Relaxed surfaces of Sr4CoPd3 (Amm2)

Miller indices refer to the conventional cell with roughly a = 8.9 Å, b = 4.2 Å, c = 11.2 Å. A slab's termination, or an adsorbate's site, needn't be the most stable one. Unless it was free, the lattice is the bulk crystal's, which may come from another functional.

A (001) slab (2 Co, 6 Pd and 8 Sr atoms, net moment 3.6 μB), relaxed in r2SCAN with the first 8 atoms held:
16
Lattice="4.3456 0 0 0 8.9492 0 0 0 24.3927" pbc="T T F"
Pd 2.173 2.155 10.03
Pd 2.173 6.794 10.03
Sr 0 4.475 10.836
Sr 0 0 10.981
Sr 2.173 2.306 13.412
Sr 2.173 6.643 13.412
Pd 0 4.475 14.198
Co 0 0 14.371
Sr 0 2.311 7.705
Sr 0 6.638 7.705
Pd 2.173 4.475 8.561
Co 2.173 0 8.716
Pd 0 2.147 15.665
Pd 0 6.802 15.665
Sr 2.173 4.475 16.551
Sr 2.173 0 16.729
